Relaxed structures from a DFT study of the aqueous cleavage of the Si-N bond of Si(NH2)2F-NHSiH3 (a cluster model of silicon nitride) by two HF; 3 further explicit waters, its parts already together

They can include metastable forms and fragments. Learned potentials proposed many of the starting structures.

The reactants' complex (3 F, 16 H, 3 N, 3 O and 2 Si atoms, singlet), relaxed in B3LYP-D4 in a continuum of water:
27
pbc="F F F"
N 0.477 -1.372 1.199
Si -1.168 -0.624 1.022
N -2.278 -1.575 0.208
F -1.628 -0.566 2.567
N -0.911 0.866 0.292
Si -1.98 1.803 -0.717
F 1.334 -1.536 -1.376
F 2.507 0.408 -1.759
O -1.063 -1.657 -2.617
O 2.127 0.465 2.534
O 1.846 2.002 0.306
H 0.896 -1.524 0.248
H 1.145 -0.761 1.739
H -2.807 -2.312 0.67
H -2.147 -1.743 -0.793
H 0.022 1.292 0.401
H -1.93 1.371 -2.138
H -3.375 1.661 -0.238
H -1.551 3.219 -0.637
H -1.252 -0.76 -2.931
H 1.965 -0.496 -1.591
H -0.169 -1.594 -2.207
H 0.45 -2.282 1.675
H 3.047 0.192 2.669
H 2.15 1.1 1.776
H 2.154 1.506 -0.487
H 2.138 2.917 0.185

The products' complex (3 F, 16 H, 3 N, 3 O and 2 Si atoms, singlet), relaxed in B3LYP-D4 in a continuum of water:
27
pbc="F F F"
N 1.189 -0.77 -2.089
Si 2.199 0.625 -1.201
N 1.248 0.279 0.479
F 3.085 0.84 -2.626
N -1.619 -1.623 2.278
Si -2.101 -0.079 2.927
F 3.285 -0.585 -0.69
F 3.062 1.828 -0.385
O 0.924 1.712 -1.675
O -1.249 -1.392 -0.54
O -1.697 1.268 -1.165
H 1.789 -1.569 -2.311
H 0.815 -0.425 -2.978
H 0.856 1.144 0.861
H 1.122 2.635 -1.462
H -2.29 -2.385 2.396
H -2.28 -0.057 4.405
H -1.053 0.906 2.571
H -3.391 0.29 2.296
H -0.701 -1.963 2.575
H -2.195 1.452 -1.975
H 1.873 -0.108 1.19
H 0.382 -1.136 -1.557
H -1.412 -1.5 0.431
H -0.749 1.466 -1.389
H -1.55 -0.477 -0.752
H 0.461 -0.374 0.386

An intermediate (3 F, 16 H, 3 N, 3 O and 2 Si atoms, singlet), relaxed in B3LYP-D4 in a continuum of water:
27
pbc="F F F"
N -1.603 2.526 -0.178
Si -0.044 1.354 -0.259
N 1.626 0.387 -0.361
F 0.896 2.779 -0.34
N -1.067 -0.131 -0.149
Si -1.807 -0.905 -1.504
F 0.064 1.431 1.456
F -0.124 1.33 -1.96
O 0.293 -2.251 1.234
O 1.866 -2.606 -0.99
O 1.271 -0.406 3.129
H -1.343 3.507 -0.039
H -2.152 2.485 -1.041
H 2.298 0.891 -0.946
H -1.659 -0.139 0.684
H 2.222 -0.219 3.139
H -2.633 -2.034 -0.993
H -0.783 -1.465 -2.422
H -2.712 -0.042 -2.316
H 1.552 -0.566 -0.747
H 0.878 0.318 2.599
H 0.746 -1.748 1.946
H -2.238 2.275 0.586
H 1.334 -2.598 -0.157
H -0.194 -1.541 0.743
H 1.249 -2.911 -1.672
H 2.065 0.282 0.558

An intermediate (3 F, 16 H, 3 N, 3 O and 2 Si atoms, singlet), relaxed in B3LYP-D4 in a continuum of water:
27
pbc="F F F"
N 0.601 0.545 -1.331
Si 0.807 -0.623 -0.068
N -0.798 -1.451 0.455
F 0.967 -1.894 -1.213
N 2.228 -1.143 0.752
Si 3.281 -2.446 0.325
F -2.818 0.082 1.818
F 0.485 0.575 1.141
O -0.524 3.106 1.078
O -2.853 1.94 0.326
O -2.133 0.75 -1.968
H 0.769 1.524 -1.104
H 1.006 0.32 -2.238
H -1.325 -1.794 -0.356
H 2.488 -0.612 1.582
H -2.204 1.3 -2.763
H 2.614 -3.773 0.362
H 3.891 -2.289 -1.021
H 4.381 -2.459 1.326
H -1.439 -0.855 1.008
H -0.077 3.632 0.398
H -0.048 2.249 1.093
H -1.154 0.664 -1.793
H -2.642 1.548 -0.568
H -2.048 2.473 0.564
H -2.854 0.912 1.169
H -0.6 -2.28 1.028

An intermediate (3 F, 16 H, 3 N, 3 O and 2 Si atoms, singlet), relaxed in B3LYP-D4 in a continuum of water:
27
pbc="F F F"
N 0.148 0.494 -1.349
Si 0.737 -0.905 -0.297
N -0.606 -1.738 0.657
F 0.886 0.173 1.008
N 2.377 -1.358 -0.202
Si 3.579 -0.797 0.919
F -2.809 -0.341 0.551
F 0.397 -1.936 -1.598
O -2.241 2.002 1.502
O -0.187 3.004 0.012
O -2.604 0.145 -1.98
H 0.149 1.423 -0.877
H 0.716 0.573 -2.201
H -0.368 -1.823 1.651
H 2.691 -2.05 -0.882
H -2.812 -0.664 -2.471
H 3.822 0.663 0.812
H 3.226 -1.1 2.329
H 4.838 -1.51 0.585
H -0.821 -2.677 0.308
H -2.465 1.087 1.167
H -1.995 1.881 2.431
H -0.834 0.337 -1.683
H -0.569 3.685 -0.562
H -0.944 2.684 0.568
H -2.787 -0.073 -1.023
H -1.524 -1.178 0.626

An intermediate (3 F, 16 H, 3 N, 3 O and 2 Si atoms, singlet), relaxed in B3LYP-D4 in a continuum of water:
27
pbc="F F F"
N 0.026 -0.453 -0.922
Si -0.5 -0.191 0.779
N 1.306 -0.154 1.454
F -0.453 1.514 0.577
N -2.429 -0.148 0.301
Si -3.318 -1.718 0.289
F -0.58 -1.873 1.034
F -1.035 0.049 2.383
O 2.654 -0.823 -1.572
O 1.075 3.12 -1.016
O 3.254 1.528 -0.215
H -0.19 0.323 -1.549
H 0.444 2.564 -0.513
H 1.918 0.511 0.956
H -2.518 0.306 -0.615
H 2.555 2.129 -0.556
H -3.302 -2.269 1.655
H -2.677 -2.599 -0.704
H -4.71 -1.423 -0.123
H 1.749 -1.073 1.366
H 3.155 0.709 -0.753
H 2.981 -1.59 -1.077
H -0.373 -1.293 -1.343
H 0.836 2.991 -1.946
H 1.683 -0.725 -1.295
H -2.886 0.497 0.957
H 1.337 0.093 2.447
